Relaxed structures: ZnS0.5625Se0.4375/ZnS0.3125Se0.6875 on ZnS0.5625Se0.4375(001)

Each layer is strained to the substrate's lattice, and an alloy is one quasirandom cell.

Bulk ZnS0.5625Se0.4375, strained in its (001) plane (9 S, 7 Se and 16 Zn atoms), relaxed in r2SCAN+rVV10:
32
Lattice="7.7669 0 0 0 7.7669 0 0 0 10.9724" pbc="T T T"
Zn 0.065 0.066 0.689
Zn 0.008 3.82 0.743
Zn 3.816 0.001 0.76
Zn 3.879 3.881 0.816
S 1.918 0.021 2.097
Se 5.845 0.018 2.095
S 1.921 3.862 2.092
S 5.848 3.862 2.096
Zn 1.938 1.945 3.433
Zn 1.877 5.823 3.361
Zn 5.893 5.765 3.449
Zn 5.828 1.999 3.511
S 0.028 1.949 4.782
S 3.854 1.95 4.777
S 0.033 5.818 4.784
Se 3.855 5.817 4.781
Zn 0.06 0.002 6.087
Zn 0.067 3.881 6.095
Zn 3.821 0.067 6.15
Zn 3.812 3.817 6.163
S 1.921 0.023 7.506
Se 5.844 0.023 7.504
S 1.918 3.861 7.509
Se 5.843 3.861 7.503
Zn 1.939 5.821 8.786
Zn 1.878 1.948 8.862
Zn 5.825 5.826 8.914
Zn 5.894 1.942 8.989
S 0.037 1.955 10.306
Se 3.853 1.955 10.305
Se 0.035 5.814 10.305
Se 3.847 5.811 10.305

Bulk ZnS0.3125Se0.6875, strained in its (001) plane (5 S, 11 Se and 16 Zn atoms), relaxed in r2SCAN+rVV10:
32
Lattice="7.7669 0 0 0 7.7669 0 0 0 11.2825" pbc="T T T"
Zn 0.002 3.889 0.724
Zn 3.882 3.882 0.736
Zn 3.814 0 0.782
Zn 0.067 7.762 0.768
Se 1.934 3.895 2.174
Se 5.833 3.896 2.173
S 1.932 7.754 2.173
Se 5.833 7.754 2.167
Zn 1.883 1.881 3.531
Zn 5.889 1.944 3.599
Zn 1.939 5.883 3.583
Zn 5.828 5.823 3.651
S 0.024 1.945 4.94
Se 3.864 1.946 4.936
S 0.022 5.822 4.936
S 3.862 5.821 4.932
Zn 0.004 7.765 6.234
Zn 0.065 3.887 6.275
Zn 3.817 3.944 6.327
Zn 3.881 7.705 6.288
S 1.929 3.893 7.696
Se 5.836 3.892 7.697
Se 1.929 7.759 7.708
Se 5.839 7.758 7.702
Zn 5.824 1.939 9.147
Zn 1.942 2.006 9.079
Zn 1.936 5.762 9.091
Zn 5.83 5.828 9.162
Se 0.021 1.936 10.575
Se 3.861 1.936 10.577
Se 0.022 5.831 10.577
Se 3.861 5.831 10.579

A superlattice of the two layers (24 S, 24 Se and 48 Zn atoms), relaxed in r2SCAN:
96
Lattice="7.7669 0 0 0 7.7669 0 0 0 33.3822" pbc="T T T"
Zn 0.053 0.007 0.648
Zn 0.006 3.881 0.67
Zn 3.827 7.705 0.721
Zn 3.878 3.944 0.75
S 1.918 3.883 2.035
S 5.848 3.886 2.042
S 1.918 0.003 2.053
Se 5.846 7.765 2.069
Zn 1.877 5.821 3.341
Zn 1.938 1.949 3.377
Zn 5.892 5.759 3.439
Zn 5.827 2.006 3.451
S 0.028 1.953 4.739
S 3.855 1.957 4.736
S 0.034 5.814 4.77
Se 3.853 5.814 4.769
Zn 0.059 0.009 6.062
Zn 3.823 0.076 6.126
Zn 0.066 3.874 6.082
Zn 3.817 3.811 6.154
S 1.921 0.024 7.491
Se 5.844 0.028 7.492
S 1.919 3.859 7.499
Se 5.846 3.856 7.499
Zn 1.938 5.821 8.784
Zn 1.876 1.946 8.856
Zn 5.826 5.828 8.908
Zn 5.894 1.94 8.998
S 0.041 1.956 10.318
Se 3.848 1.956 10.311
Se 0.035 5.812 10.313
Se 3.847 5.81 10.309
Zn 3.808 0 11.743
Zn 0.07 0.063 11.679
Zn 0.009 3.821 11.74
Zn 3.875 3.881 11.804
S 1.919 0.021 13.105
Se 5.842 0.02 13.079
S 1.922 3.862 13.106
S 5.845 3.86 13.099
Zn 1.882 5.824 14.389
Zn 5.891 5.775 14.445
Zn 1.94 1.943 14.461
Zn 5.826 1.986 14.518
S 0.018 1.937 15.818
S 3.864 1.934 15.818
S 0.021 5.829 15.8
Se 3.868 5.831 15.806
Zn 0.014 3.892 17.108
Zn 3.827 0.057 17.23
Zn 3.873 3.824 17.181
Zn 0.054 7.759 17.152
Se 1.92 3.89 18.606
Se 5.849 3.89 18.588
S 1.917 7.762 18.588
Se 5.848 7.759 18.6
Zn 1.872 1.88 19.968
Zn 5.903 1.948 20.033
Zn 1.938 5.888 20.013
Zn 5.828 5.817 20.079
S 0.024 1.947 21.396
Se 3.867 1.944 21.369
S 0.02 5.821 21.377
S 3.863 5.822 21.368
Zn 0.061 3.89 22.737
Zn 3.884 7.706 22.737
Zn 0.002 7.762 22.688
Zn 3.82 3.941 22.772
S 1.933 3.894 24.154
Se 5.832 3.893 24.162
Se 1.931 7.758 24.164
Se 5.838 7.757 24.164
Zn 1.942 2.005 25.539
Zn 5.825 1.937 25.617
Zn 1.936 5.763 25.556
Zn 5.83 5.83 25.636
Se 0.024 1.935 27.049
Se 3.86 1.934 27.049
Se 0.024 5.832 27.053
Se 3.859 5.831 27.053
Zn 3.809 0.001 28.544
Zn 3.886 3.881 28.494
Zn 7.765 3.887 28.488
Zn 0.072 7.762 28.538
Se 1.937 3.896 29.939
Se 5.829 7.753 29.928
Se 5.831 3.896 29.95
S 1.935 7.754 29.954
Zn 1.888 1.892 31.311
Zn 5.881 1.933 31.376
Zn 5.825 5.833 31.432
Zn 1.941 5.872 31.371
S 0.02 1.942 32.715
Se 3.866 1.942 32.733
S 0.018 5.827 32.722
S 3.865 5.824 32.729
